Relaxed structures: amorphous SiO2/HfO2 with an oxide layer of 50% Ba and 50% Ho

Each slab has the added oxide between SiO2 below and HfO2 above. Learned potentials melted, quenched and relaxed it. DFT then relaxed only its middle, for up to 12 steps.

A slab (Ba4Hf24Ho4O106Si24), relaxed in r2SCAN:
162
Lattice="10.5 0 0 0 10.5 0 0 0 30" pbc="T T F"
O 0.8 4.905 5.504
O 2.121 7.28 5.488
O 0.813 2.128 5.849
O 3.674 9.359 5.793
O 4.831 1.484 5.897
O 10.127 7.461 5.859
O 3.021 3.514 5.965
Si 0.868 6.426 6.072
O 6.137 9.443 6.128
Si 1.425 3.586 6.252
O 0.05 10.174 6.262
Si 4.831 10.38 6.371
Si 3.241 7.932 6.46
O 5.405 4.219 6.638
O 4.287 6.705 6.644
Si 4.372 2.923 6.653
Si 9.913 8.779 6.812
O 6.742 6.724 6.88
Si 0.687 0.964 6.999
O 8.355 8.876 7.042
Si 6.857 8.357 7.124
Si 5.452 5.758 7.251
O 2.126 0.716 7.742
O 1.055 6.288 7.69
O 1.073 3.748 7.828
O 2.691 8.242 7.977
O 4.603 10.493 7.964
O 10.264 1.556 8.223
O 4.023 2.496 8.196
O 0.096 8.623 8.275
Si 3.498 0.993 8.594
Si 1.317 7.613 8.58
O 6.269 8.581 8.61
O 5.309 5.519 8.858
Si 0.381 2.865 8.982
O 9.504 3.51 9.585
O 1.339 7.226 10.129
Si 6.77 8.65 10.136
O 3.542 0.756 10.175
O 1.374 2.606 10.241
Si 5.287 6.057 10.386
O 6.552 7.075 10.623
O 8.238 8.86 10.714
O 5.738 9.698 10.747
O 4.079 7.048 10.838
Si 8.78 3.552 11.063
Si 4.517 0.074 11.296
O 7.705 2.293 11.293
O 5.458 4.768 11.319
O 8.285 4.973 11.462
O 1.428 4.92 11.606
Si 1.2 6.563 11.61
Si 1.169 3.294 11.737
Ba 9.761 0.221 11.789
O 10.044 3.094 12.04
O 3.526 9.504 12.018
O 5.263 1.235 12.144
Ho 8.163 7.024 12.203
Si 3.741 7.879 12.242
O 10.296 6.887 12.288
Si 6.739 1.836 12.589
O 2.28 7.269 12.599
Si 5.655 4.651 12.944
O 1.804 2.523 12.956
O 6.337 3.218 13.367
O 4.838 7.737 13.372
O 7.566 0.847 13.53
O 4.141 4.723 13.486
O 6.661 5.822 13.467
O 7.713 8.27 13.944
O 10.409 0.118 14.136
Ba 0.119 4.993 14.283
Ho 1.357 1.515 14.929
Hf 6.096 7.285 14.878
Si 3.726 4.708 15.102
Ho 8.567 9.98 15.156
O 2.429 5.679 15.314
O 10.322 2.873 15.473
O 3.331 3.174 15.482
O 5.115 5.37 15.73
O 6.242 9.239 15.979
O 7.8 6.653 16.089
O 4.106 7.856 16.092
Ba 5.544 2.039 16.16
O 9.913 8.415 16.277
O 10.449 5.934 16.631
Ho 1.976 7.294 16.624
Si 9.213 7.04 16.773
Si 4.824 9.127 16.782
O 3.855 10.447 16.841
O 0.495 0.743 16.935
O 8.104 1.141 16.993
Hf 9.814 2.364 17.287
Ba 6.478 5.509 18.096
O 5.412 3.384 18.285
O 1.057 3.473 18.325
O 8.925 3.955 18.357
O 9.024 6.769 18.392
O 5.073 8.748 18.369
O 1.849 6.33 18.506
O 1.946 8.954 18.464
O 8.875 9.341 18.638
O 5.541 0.785 18.75
Hf 0.292 10.216 18.699
Hf 0.137 5.307 18.771
Hf 3.575 0.079 18.999
Hf 7.494 0.338 18.973
O 9.487 1.376 19.242
O 1.714 0.989 19.313
Hf 5.396 2.719 20.076
Hf 2.042 2.899 20.107
Hf 8.822 7.949 20.149
Hf 8.702 3.093 20.225
O 7.039 6.982 20.155
Hf 1.969 7.69 20.161
O 3.719 1.623 20.287
O 0.1 6.719 20.34
O 3.781 6.86 20.265
Hf 5.351 8.007 20.263
O 7.233 1.722 20.365
O 0.123 4.015 20.593
O 3.587 4.06 20.559
O 7.08 4.197 20.597
O 0.17 9.31 20.572
O 3.628 9.391 20.607
O 7.139 9.486 20.565
O 1.877 2.986 22.257
O 5.375 2.988 22.259
O 8.876 2.983 22.261
O 1.877 8.235 22.273
O 5.375 8.236 22.273
O 8.876 8.232 22.271
O 1.877 0.261 22.46
O 5.38 0.261 22.462
O 8.877 0.255 22.465
O 1.876 5.513 22.457
O 5.382 5.513 22.462
O 8.879 5.511 22.458
Hf 0.127 4.398 22.743
Hf 3.628 4.401 22.743
Hf 7.129 4.399 22.746
Hf 0.128 9.646 22.756
Hf 3.627 9.648 22.756
Hf 7.126 9.646 22.758
Hf 1.878 1.737 23.842
Hf 5.378 1.736 23.843
Hf 8.878 1.732 23.845
Hf 1.878 6.979 23.852
Hf 5.379 6.982 23.854
Hf 8.879 6.979 23.852
O 0.13 3.027 24.213
O 3.624 3.029 24.213
O 7.123 3.025 24.215
O 0.128 8.274 24.228
O 3.626 8.274 24.228
O 7.123 8.273 24.229
O 0.128 0.588 24.274
O 3.628 0.59 24.273
O 7.128 0.587 24.278
O 0.127 5.833 24.273
O 3.627 5.834 24.272
O 7.133 5.832 24.276

A slab (Ba4Hf24Ho4O106Si24), relaxed in r2SCAN:
162
Lattice="10.5 0 0 0 10.5 0 0 0 29" pbc="T T F"
O 8.537 1.519 5.052
O 7.627 9.33 5.088
O 7.318 6.586 5.154
O 8.149 4.062 5.327
O 9.685 7.836 5.284
O 0.241 3.421 5.395
O 1.026 5.926 5.558
Si 9.214 2.897 5.711
O 5.529 4.662 5.699
Si 8.112 7.9 5.718
Si 7.677 0.293 5.783
O 2.837 4.144 5.946
Si 7.079 5.138 5.888
Si 0.442 7.311 6.137
O 6.146 0.677 6.216
Si 1.261 4.443 6.196
O 1.574 8.473 6.403
Si 4.309 4.074 6.625
O 4.557 2.524 6.937
O 8.451 0.153 7.2
O 9.367 2.627 7.309
O 7.882 7.853 7.339
Si 5.653 1.527 7.535
O 7.405 5.312 7.48
O 10.353 6.924 7.588
O 3.285 7.091 7.7
O 0.984 4.418 7.816
Si 2.449 8.462 7.786
Si 8.473 1.536 8.069
O 7.002 2.208 8.139
O 4.376 4.827 8.059
O 3.362 9.729 8.134
Si 7.291 6.694 8.328
O 5.745 7.101 8.477
Si 0.424 5.748 8.601
Si 4.351 6.326 8.635
O 5.069 0.919 8.888
O 1.402 8.342 9.004
Si 3.84 0.034 9.437
O 8.938 1.196 9.571
O 8.079 6.552 9.688
O 0.761 5.579 10.076
O 2.743 0.976 10.161
O 4.116 6.397 10.256
Si 0.718 8.439 10.503
O 4.514 9.567 10.505
O 0.285 10.04 10.625
Si 9.26 0.066 10.735
O 9.841 7.69 10.689
O 8.122 9.427 10.719
O 6.432 7.64 11.048
Si 8.163 7.722 10.973
Si 5.159 6.834 11.546
O 1.836 7.935 11.5
Si 2.666 1.298 11.78
Ba 6.389 2.19 11.815
O 9.149 0.976 12.1
Ba 2.317 4.822 12.073
Si 4.596 9.648 12.129
O 1.191 1.885 12.205
O 3.744 2.418 12.179
O 5.269 5.494 12.397
O 3.1 10.364 12.533
O 8.264 7.212 12.552
O 4.439 8.054 12.556
O 5.75 0.025 12.74
Si 10.295 1.624 13.104
O 9.567 3.04 13.527
Ho 2.204 8.171 13.527
O 0.02 8.063 13.793
Si 9.132 7.218 13.903
O 2.839 6.247 14.092
O 9.443 5.637 14.23
O 0.239 0.697 14.306
O 1.105 4.084 14.71
Si 9.983 4.147 14.716
Ba 5.474 5.854 14.969
O 8.345 8.046 15.1
Ba 3.001 1.825 15.191
O 2.393 9.741 15.213
Ho 10.348 9.454 15.545
Ho 2.08 5.556 16.003
O 9.383 3.878 16.159
O 3.899 4.194 16.156
O 1.445 7.691 16.163
Ho 6.882 9.598 16.245
O 5.045 0.344 16.319
O 4.086 7.708 16.251
Si 2.746 8.655 16.346
O 8.741 0.177 16.361
O 2.925 9.28 17.84
O 3.043 2.118 17.864
O 8.05 8.767 17.914
O 0.303 2.16 18.036
O 0.372 5.704 17.959
O 8.311 5.742 18.03
O 5.542 5.75 18.01
O 0.139 9.275 17.953
O 5.543 2.31 18.127
O 8.267 2.284 18.079
O 3.015 5.77 18.051
O 5.547 9.117 18.129
Hf 4.403 0.548 18.235
Hf 4.228 3.932 18.198
Hf 9.46 3.958 18.225
Hf 9.434 0.621 18.253
Hf 4.299 7.39 18.43
Hf 9.424 7.37 18.471
Hf 1.671 2.16 19.529
Hf 6.906 2.253 19.591
Hf 1.626 5.681 19.582
Hf 6.905 5.653 19.583
Hf 6.919 9.121 19.636
Hf 1.564 9.276 19.562
O 2.781 0.405 19.715
O 8.011 0.362 19.657
O 2.774 3.911 19.671
O 8.05 3.987 19.819
O 2.765 7.556 19.76
O 0.241 0.438 20.017
O 5.529 0.455 19.991
O 0.257 3.983 19.971
O 5.506 4.017 20.006
O 5.53 7.414 20.05
O 8.091 7.396 19.991
O 0.259 7.456 20.011
O 1.402 2.197 21.707
O 6.65 2.202 21.687
O 1.401 5.702 21.71
O 6.648 5.706 21.689
O 1.402 9.204 21.709
O 6.647 9.213 21.685
O 4.121 2.204 21.891
O 9.375 2.199 21.895
O 4.118 5.706 21.887
O 9.375 5.703 21.897
O 4.118 9.205 21.889
O 9.374 9.202 21.893
Hf 5.238 0.455 22.169
Hf 10.493 0.451 22.189
Hf 5.236 3.955 22.17
Hf 10.49 3.95 22.192
Hf 5.235 7.457 22.168
Hf 10.491 7.453 22.192
Hf 2.657 2.201 23.289
Hf 7.898 2.2 23.276
Hf 2.657 5.703 23.29
Hf 7.898 5.703 23.276
Hf 2.657 9.203 23.29
Hf 7.898 9.204 23.274
O 6.605 0.459 23.646
O 6.605 3.957 23.643
O 6.605 7.462 23.639
O 9.048 0.45 23.708
O 1.362 0.455 23.666
O 3.806 0.452 23.707
O 1.36 3.952 23.666
O 3.804 3.955 23.704
O 9.044 3.95 23.707
O 1.361 7.454 23.667
O 3.805 7.453 23.706
O 9.045 7.454 23.709

A slab (Ba4Hf24Ho4O106Si24), relaxed in r2SCAN:
162
Lattice="10.5 0 0 0 10.5 0 0 0 29" pbc="T T F"
O 0.289 7.352 5.016
O 8.168 8.371 5.015
O 5.524 9.154 5.146
O 7.539 0.433 5.174
O 8.546 5.795 5.224
O 2.95 8.216 5.221
O 7.878 3.098 5.55
Si 9.219 7.242 5.549
Si 7.068 9.426 5.616
O 3.415 0.221 5.876
O 9.895 1.526 5.943
O 10.325 4.081 5.921
Si 1.636 7.568 5.942
Si 4.06 9.236 5.875
Si 8.732 4.411 6.043
Si 8.265 1.59 6.051
O 1.94 2.366 6.069
Si 0.412 2.685 6.486
O 2.099 6.208 6.715
Si 2.875 1.327 6.92
O 1.203 8.597 7.132
O 9.375 7.399 7.166
O 7.112 9.356 7.248
O 4.313 8.902 7.427
O 7.849 1.303 7.63
O 4.19 2.051 7.566
O 8.316 4.594 7.586
Si 10.303 8.498 7.93
O 9.588 9.929 7.88
O 1.874 0.763 8.11
O 0.317 2.795 8.115
O 5.764 4.244 8.115
O 3.12 4.274 8.14
Si 2.657 5.803 8.19
Si 8.041 10.284 8.216
Si 4.426 3.384 8.469
O 3.954 6.67 8.646
Si 7.2 4.68 8.794
Si 4.069 8.256 8.866
Si 1.044 1.669 9.167
O 10.407 7.986 9.427
O 7.184 6.088 9.5
O 1.67 6.239 9.5
O 2.617 8.685 9.496
O 7.576 10.279 9.718
O 7.543 3.539 9.941
O 4.548 2.952 10.01
O 5.127 8.735 9.989
Si 1.413 7.783 10.056
O 0.246 0.592 10.152
O 2.078 2.309 10.257
O 4.039 0.499 10.865
Si 3.556 2.052 10.898
Si 7.751 0.145 11.283
Ba 8.522 6.909 11.304
Si 4.887 9.672 11.313
O 0.983 8.622 11.413
Si 0.176 10.077 11.442
Si 7.588 3.28 11.537
O 9.079 9.747 11.645
O 7.947 1.675 11.668
O 6.379 10.053 11.909
O 6.149 3.578 12.271
O 8.676 4.19 12.284
O 3.708 2.525 12.43
O 4.144 8.929 12.504
O 0.733 0.205 12.829
O 2.157 6.726 13.153
Si 4.9 3.319 13.286
O 9.977 6.579 13.355
Ho 4.26 6.998 13.573
O 4.304 4.747 13.81
Si 0.851 7.073 14.008
O 1.43 3.689 14.072
Ho 9.875 4.306 14.12
Si 0.203 10.166 14.308
Ba 3.614 0.401 14.374
O 5.239 2.38 14.532
O 9.163 10.065 14.515
O 0.892 8.641 14.619
O 5.6 8.017 15.056
Hf 2.535 4.777 15.276
O 1.115 0.531 15.372
O 9.286 2.541 15.362
O 0.885 6.144 15.404
O 3.376 6.705 15.45
O 8.743 5.207 15.975
Ba 7.949 8.901 16.323
Hf 0.141 2.023 16.538
Ba 6.474 3.751 16.506
O 0.94 3.916 16.65
Hf 4.523 7.795 16.699
O 3.731 4.324 16.806
O 3.388 9.563 16.755
Hf 10.237 5.519 17.109
Ho 1.2 9.046 17.088
O 10.114 0.078 17.406
O 10.072 7.505 17.599
O 5.787 9.087 17.826
O 5.36 6.386 17.905
O 2.636 7.19 18.048
O 2.686 1.304 18.138
O 5.844 1.462 18.055
Hf 4.354 0.11 18.355
O 9.749 2.353 18.394
Hf 3.648 5.221 18.628
O 9.681 5.216 19.017
O 2.004 4.228 19.238
O 7.374 3.823 19.272
O 0.915 9.267 19.334
Hf 9.803 0.287 19.363
O 8.623 9.174 19.384
O 4.548 3.677 19.502
Ho 5.957 7.739 19.648
Hf 9.572 7.4 19.697
O 4.067 9.194 19.744
Hf 6.094 2.392 19.798
Hf 2.591 2.452 19.767
Hf 9.174 3.472 19.881
Hf 2.458 8.009 19.91
O 4.338 1.256 20.284
O 0.807 1.438 20.331
O 8.048 1.441 20.27
O 4.116 6.557 20.28
O 7.814 6.689 20.303
O 0.874 6.755 20.38
O 2.578 2.612 21.949
O 6.074 2.609 21.948
O 9.577 2.607 21.948
O 2.57 7.86 21.944
O 6.077 7.857 21.946
O 9.579 7.857 21.946
O 2.577 0.086 22.14
O 6.076 0.082 22.138
O 9.577 0.081 22.137
O 2.575 5.334 22.139
O 6.077 5.332 22.139
O 9.577 5.329 22.135
Hf 0.827 1.202 22.431
Hf 4.327 1.202 22.432
Hf 7.827 1.199 22.43
Hf 4.326 6.449 22.427
Hf 7.828 6.449 22.428
Hf 0.826 6.451 22.428
Hf 2.576 3.866 23.532
Hf 6.076 3.864 23.531
Hf 9.577 3.865 23.53
Hf 2.575 9.114 23.528
Hf 6.076 9.114 23.527
Hf 9.577 9.114 23.529
O 0.827 2.574 23.903
O 4.327 2.575 23.904
O 7.826 2.573 23.9
O 0.826 7.823 23.901
O 4.322 7.824 23.895
O 7.828 7.823 23.898
O 0.824 5.016 23.957
O 4.326 5.016 23.957
O 7.828 5.015 23.958
O 0.825 10.265 23.958
O 4.327 10.264 23.957
O 7.826 10.264 23.957

A slab (Ba4Hf24Ho4O106Si24), relaxed in r2SCAN:
162
Lattice="10.5 0 0 0 10.5 0 0 0 30" pbc="T T F"
O 8.62 4.161 5.486
O 0.747 5.16 5.644
O 5.714 4.137 5.678
O 2.702 7.331 5.771
O 5.277 7.773 5.957
O 3.892 2.138 6.106
O 7.341 6.293 6.095
Si 7.195 4.681 6.156
Si 10.064 4.243 6.305
O 3.81 9.864 6.283
O 3.202 4.806 6.394
Si 2.022 5.938 6.361
Si 4.367 3.67 6.528
Si 3.845 8.242 6.525
O 0.061 2.708 6.654
O 7.486 8.92 6.744
Si 6.628 7.547 6.811
O 9.301 0.423 6.924
Si 3.911 0.792 7.064
Si 8.727 9.537 7.575
O 7.202 4.192 7.694
O 1.394 6.51 7.743
O 9.757 8.275 7.657
Si 9.943 1.676 7.779
O 9.688 4.899 7.757
O 2.667 0.768 8.074
O 5.21 1.019 8.06
O 4.679 3.568 8.118
O 3.847 7.892 8.129
O 6.277 7.185 8.378
Si 0.535 7.675 8.464
Si 8.517 4.153 8.614
O 8.979 2.593 8.73
O 1.433 8.998 8.707
O 0.371 0.977 8.91
Si 5.148 2.332 9.046
O 8.257 10.079 9.025
Si 1.675 0.043 9.111
Si 4.896 7.31 9.236
O 6.479 2.571 9.844
O 10.495 7.112 9.846
O 8.535 4.947 10.007
O 3.922 2.016 10.133
O 4.496 6.076 10.163
O 5.036 8.617 10.269
Si 8.21 9.726 10.599
O 2.449 4.219 10.793
O 1.673 10.463 10.76
O 8.203 8.161 10.991
O 2.297 6.686 11.061
Ba 0.411 2.552 11.226
Si 0.751 6.927 11.25
Si 3.519 3.066 11.285
O 6.837 10.29 11.294
O 9.555 10.403 11.269
Si 3.474 5.501 11.371
Si 8.863 5.056 11.59
O 4.665 4.118 11.666
Si 5.534 9.277 11.654
Si 0.509 9.9 11.859
O 10.357 5.743 11.962
O 0.587 8.312 12.102
O 8.935 3.581 12.16
Ba 6.625 2.417 12.275
O 7.777 5.995 12.316
O 2.825 2.277 12.496
Si 7.701 7.622 12.48
O 6.122 8.065 12.597
O 4.565 10.146 12.586
O 3.354 5.708 13.023
O 0.861 0.22 13.17
Ho 2.925 0.543 13.628
O 8.503 8.219 13.697
O 7.589 3.449 14.554
O 5.157 4.37 14.555
Si 3.775 5.39 14.575
Ba 9.844 6.449 14.881
Si 6.696 4.672 15.112
O 7.268 6.141 15.077
O 4.116 6.741 15.33
O 2.711 4.447 15.384
O 3.17 1.497 15.505
Ba 6.043 8.281 15.509
Ho 4.917 2.553 16.287
Ho 1.408 2.898 16.27
O 6.627 1.167 16.399
O 10.26 1.354 16.386
Ho 8.458 2.611 16.41
O 10.122 4.319 16.389
O 6.564 4.21 16.694
O 7.98 9.14 17.863
O 4.394 3.821 18.014
O 8.466 6.418 17.98
O 1.372 6.533 17.994
O 4.77 1.318 18.141
O 1.697 1.457 18.064
O 4.866 9.294 18.064
O 1.484 9.411 18.081
Hf 10.412 0.349 18.182
O 1.535 4.035 18.152
O 5.012 6.412 18.16
Hf 6.646 0.196 18.291
O 8.491 1.156 18.275
O 8.454 3.855 18.334
Hf 10.188 5.253 18.363
Hf 6.786 5.364 18.449
Hf 3.153 5.474 18.409
Hf 3.202 0.094 18.584
Hf 8.412 8.068 19.518
Hf 1.322 7.987 19.577
Hf 4.992 7.973 19.644
Hf 1.53 2.782 19.744
Hf 4.855 2.758 19.699
O 10.346 1.613 19.8
O 6.62 1.661 19.802
Hf 8.483 2.554 19.793
O 3.142 6.942 19.801
O 10.136 6.874 19.785
O 6.754 6.909 19.867
O 10.094 9.429 19.912
O 3.184 1.587 20.074
O 10.256 4.148 20.113
O 3.152 4.249 20.142
O 6.503 4.193 20.07
O 3.176 9.402 20.148
O 6.627 9.447 20.095
O 1.4 3.046 21.777
O 8.407 3.046 21.777
O 4.899 3.051 21.774
O 1.404 8.295 21.785
O 4.902 8.3 21.782
O 8.412 8.294 21.785
O 1.399 0.323 21.98
O 4.901 0.325 21.974
O 8.404 0.321 21.979
O 1.402 5.574 21.978
O 4.903 5.578 21.97
O 8.404 5.574 21.974
Hf 3.153 4.463 22.258
Hf 6.652 4.464 22.258
Hf 10.153 4.461 22.262
Hf 3.15 9.711 22.267
Hf 6.651 9.712 22.266
Hf 10.153 9.709 22.271
Hf 1.4 1.8 23.365
Hf 4.9 1.801 23.359
Hf 8.401 1.798 23.363
Hf 1.403 7.046 23.369
Hf 4.904 7.047 23.364
Hf 8.406 7.045 23.368
O 3.15 3.096 23.733
O 6.649 3.095 23.729
O 10.151 3.094 23.738
O 3.151 8.343 23.741
O 6.654 8.343 23.738
O 10.156 8.341 23.747
O 3.151 0.655 23.789
O 6.649 0.654 23.787
O 10.149 0.653 23.793
O 3.156 5.901 23.786
O 6.653 5.901 23.785
O 10.152 5.899 23.79

A slab (Ba4Hf24Ho4O106Si24), relaxed in r2SCAN:
162
Lattice="10.5 0 0 0 10.5 0 0 0 29" pbc="T T F"
O 6.755 5.609 5.219
O 3.919 6.022 5.209
O 9.316 6.219 5.227
O 10.026 8.776 5.226
O 8.464 3.611 5.394
O 1.366 6.71 5.392
O 8.96 0.891 5.608
Si 8.218 5.173 5.793
Si 10.4 7.28 5.793
O 2.693 2.35 5.906
Si 5.292 5.45 5.893
O 5.055 3.831 5.96
O 0.951 0.298 6.073
Si 9.948 10.167 6.076
Si 2.692 6.386 6.244
Si 8.991 2.382 6.313
O 4.995 1.237 6.601
Si 4.161 2.634 6.578
O 0.071 2.704 6.585
Si 1.38 1.749 6.672
O 3.12 7.67 7.138
O 5.299 9.043 7.212
O 2.547 5.173 7.337
O 5.401 6.365 7.26
O 8.339 5.241 7.412
O 10.437 7.407 7.424
O 9.418 9.768 7.574
Si 5.199 0.071 7.727
O 8.08 2.36 7.666
Si 4.609 7.704 7.795
O 3.86 3.095 8.1
O 1.715 1.569 8.235
O 6.625 0.3 8.434
Si 9.597 8.398 8.424
O 3.906 0.121 8.705
Si 3.162 4.442 8.664
O 8.208 7.57 8.693
Si 7.401 1.634 8.933
Si 8.342 5.941 8.852
Si 2.788 1.099 9.421
O 4.378 5.16 9.422
O 4.899 7.624 9.384
O 6.922 5.633 9.584
O 6.277 2.546 9.684
O 9.541 5.511 9.796
O 10.37 8.617 9.798
O 2.12 4.26 9.889
Si 5.475 6.158 9.986
O 8.435 1.144 10.092
O 1.758 0.345 10.424
O 3.83 1.843 10.476
Si 5.4 1.927 10.943
O 6.175 0.432 11.236
Si 7.817 0.394 11.413
Si 9.907 8.585 11.353
Si 1.991 4.812 11.479
Si 9.579 5.494 11.451
O 5.343 6.436 11.546
O 8.54 9.458 11.537
Ba 3.575 8.607 11.583
O 0.397 4.668 11.796
O 2.352 6.376 11.773
O 9.681 7.095 11.905
Si 1.35 0.283 12.03
O 8.327 4.812 12.114
O 0.629 9.287 12.148
O 5.584 2.702 12.313
O 0.28 1.401 12.498
O 2.711 4.029 12.687
O 8.195 1.257 12.765
O 2.686 0.21 12.85
Si 5.821 6.718 13.088
O 6.833 7.904 13.192
Ho 7.355 3.42 13.347
Si 9.639 1.325 13.68
O 6.16 5.258 13.706
O 4.395 7.229 13.821
Ho 2.518 5.807 14.118
Ba 3.683 2.047 14.326
O 9.416 2.796 14.372
O 9.811 0.078 14.627
Ba 8.538 8.275 14.906
O 0.509 5.588 14.986
O 3.743 4.567 15.351
O 3.669 9.957 15.417
O 6.589 3.235 15.458
Hf 4.658 8.38 15.625
Hf 5.584 4.92 15.652
Hf 10.382 3.99 15.822
O 6.332 6.765 15.938
O 6.417 9.544 15.882
O 1.536 2.836 15.957
O 2.797 7.244 16.056
Ba 1.326 10.05 16.445
O 8.833 4.376 17.136
O 10.435 7.824 17.355
O 5.393 1.336 17.616
O 10.441 1.623 17.596
Hf 1.646 6.736 17.634
Ho 7.088 2.876 17.734
O 0.832 4.725 17.713
O 5.775 4.745 17.73
O 5.086 8.294 17.707
Hf 6.438 10.046 17.764
Hf 1.616 2.682 17.981
Ho 6.833 6.761 18.055
O 7.902 0.849 18.2
O 2.622 0.962 18.276
O 7.865 8.677 18.36
O 2.279 8.494 18.559
O 3.241 6.17 18.809
O 3.235 3.293 19.041
Hf 9.688 4.708 19.127
Hf 4.279 1.421 19.242
Hf 9.651 8.102 19.2
Hf 9.496 1.339 19.287
Hf 4.538 4.729 19.346
O 8.5 6.304 19.276
Hf 3.984 8.095 19.347
O 8.445 3.134 19.422
O 5.195 10.005 19.639
O 0.472 6.511 19.705
O 10.368 9.978 19.693
O 0.471 2.961 19.754
O 5.652 2.972 19.769
O 5.534 6.567 19.81
O 4.374 1.244 21.409
O 9.624 1.249 21.407
O 4.378 4.745 21.41
O 9.627 4.75 21.408
O 4.38 8.25 21.412
O 9.631 8.242 21.41
O 1.649 1.244 21.603
O 6.898 1.245 21.606
O 1.653 4.745 21.605
O 6.902 4.746 21.604
O 1.657 8.244 21.603
O 6.905 8.243 21.605
Hf 0.535 2.995 21.89
Hf 5.784 2.995 21.893
Hf 0.537 6.495 21.894
Hf 5.788 6.494 21.894
Hf 0.537 9.993 21.89
Hf 5.785 9.993 21.894
Hf 3.12 1.243 22.992
Hf 8.369 1.245 22.991
Hf 3.12 4.742 22.993
Hf 8.372 4.745 22.993
Hf 3.123 8.243 22.995
Hf 8.374 8.243 22.994
O 1.971 2.992 23.419
O 4.411 2.994 23.362
O 7.221 2.996 23.42
O 9.662 2.997 23.359
O 1.974 6.495 23.423
O 4.415 6.492 23.363
O 7.225 6.494 23.422
O 9.665 6.494 23.365
O 1.973 9.992 23.419
O 4.415 9.995 23.367
O 7.223 9.993 23.42
O 9.664 9.997 23.358

A slab (Ba4Hf24Ho4O106Si24), relaxed in r2SCAN:
162
Lattice="10.5 0 0 0 10.5 0 0 0 30" pbc="T T F"
O 9.346 1.275 5.542
O 10.116 6.56 5.527
O 10.09 9.16 5.458
O 9.196 4.045 5.673
O 2.081 8.043 5.767
Si 0.441 7.893 6.039
O 7.469 5.895 6.208
Si 9.2 10.285 6.234
Si 9.087 5.543 6.319
O 7.614 9.796 6.33
O 4.703 9.292 6.358
O 5.853 1.203 6.524
Si 9.341 2.633 6.463
O 4.55 5.86 6.514
Si 3.198 8.731 6.839
Si 6.062 10.117 6.869
O 5.995 3.833 6.985
Si 6.083 5.442 6.981
O 8.076 2.392 7.442
O 0.166 2.857 7.365
O 2.293 9.936 7.434
Si 6.465 2.39 7.467
O 10.027 10.475 7.639
Si 3.392 6.002 7.716
O 0.282 7.858 7.681
O 1.754 5.787 7.782
O 9.614 5.577 7.895
O 3.493 7.612 7.992
Si 1.002 10.329 8.333
O 6.267 6.156 8.424
Si 0.398 6.431 8.491
O 6.15 9.936 8.486
O 3.85 4.76 8.685
O 1.461 1.271 8.915
Si 0.568 2.601 8.907
O 6.029 2.026 8.985
Si 6.389 0.526 9.643
O 1.469 3.824 9.552
O 9.731 2.575 9.765
O 0.874 9.534 9.752
Si 2.889 4.478 10.004
Si 6.616 5.938 9.984
O 7.939 0.599 10.088
O 0.136 6.584 10.065
O 6.818 4.332 10.201
O 7.975 6.723 10.322
Si 9.003 1.595 10.781
O 2.816 5.931 10.772
O 5.391 6.503 10.865
O 5.706 10.261 10.919
Si 9.375 7.063 11.05
O 3.714 8.483 10.995
O 3.465 0.831 11.098
O 3.391 3.497 11.199
O 9.421 8.685 11.204
Si 0.251 9.65 11.26
O 10.065 0.65 11.546
Si 3.963 6.931 11.499
Si 4.194 9.922 11.511
O 5.648 2.347 11.634
Si 6.822 3.481 11.581
O 8.177 2.577 11.76
Si 4.043 2.171 11.853
O 1.259 9.283 12.428
O 9.526 6.431 12.501
O 6.634 4.625 12.682
O 3.836 6.764 13.085
O 4.352 9.922 13.125
Ba 7.323 10.386 13.271
O 3.746 1.998 13.427
Ba 1.57 5.107 13.357
O 7 7.97 14.123
Si 3.947 0.565 14.328
Si 6.991 4.32 14.25
O 7.212 2.754 14.378
Hf 8.916 7.334 14.352
O 9.551 9.254 14.443
Ho 1.214 9.033 14.575
O 8.294 5.222 14.711
O 0.524 6.94 14.681
O 2.535 0.24 14.986
Ho 5.135 7.233 15.023
O 5.282 0.554 15.193
O 5.907 5.149 15.182
O 1.759 4.821 15.812
O 3.519 8.185 16.2
O 9.004 7.007 16.391
Ba 7.249 1.424 16.465
Hf 0.433 6.029 16.587
Hf 7.54 5.537 16.715
O 9.54 4.468 17.021
O 6.306 7.137 16.996
O 6.76 3.659 17.214
O 0.985 7.946 17.239
Ba 2.761 3.324 17.65
Hf 2.813 8.652 17.968
O 8.076 10.333 18.424
O 0.928 5.317 18.545
O 1.497 10.235 18.498
Ho 6.49 8.668 18.56
Ho 10.042 9.043 18.598
O 4.506 9.714 18.635
O 4.704 4.621 18.816
O 7.894 5.22 18.809
Hf 9.812 3.979 18.94
O 0.575 2.478 19.125
Hf 6.431 3.631 19.139
O 3.087 7.142 19.32
O 8.399 7.859 19.31
O 5.995 1.713 19.39
O 8.341 2.704 19.65
O 3.141 1.846 19.802
Hf 1.374 0.88 20.145
O 6.031 7.279 20.14
O 0.505 7.979 20.113
Hf 4.52 0.483 20.231
Hf 7.992 0.793 20.188
Hf 4.484 5.954 20.241
Hf 1.235 6.265 20.305
Hf 7.862 6.392 20.41
O 9.866 0.039 20.539
O 9.845 5.17 20.688
O 6.422 10.089 20.777
O 6.355 4.828 20.851
O 2.814 5.005 20.874
O 2.828 10.034 20.872
O 1.103 0.865 22.442
O 4.614 0.86 22.446
O 8.114 0.864 22.444
O 1.097 6.113 22.439
O 4.613 6.109 22.441
O 8.102 6.115 22.442
O 1.103 3.589 22.633
O 4.606 3.583 22.631
O 8.103 3.588 22.635
O 1.108 8.839 22.628
O 4.611 8.836 22.634
O 8.109 8.838 22.639
Hf 2.854 4.702 22.92
Hf 6.355 4.706 22.925
Hf 9.852 4.707 22.923
Hf 2.859 9.955 22.925
Hf 6.362 9.955 22.928
Hf 9.859 9.959 22.926
Hf 1.103 2.122 24.024
Hf 4.607 2.122 24.025
Hf 8.106 2.122 24.025
Hf 1.105 7.372 24.019
Hf 4.608 7.369 24.022
Hf 8.108 7.369 24.026
O 2.856 0.83 24.393
O 6.362 0.831 24.397
O 9.859 0.831 24.399
O 2.855 6.08 24.385
O 6.357 6.08 24.398
O 9.852 6.081 24.395
O 2.855 3.271 24.45
O 6.352 3.273 24.454
O 9.854 3.273 24.452
O 2.856 8.52 24.451
O 6.356 8.521 24.456
O 9.861 8.522 24.452
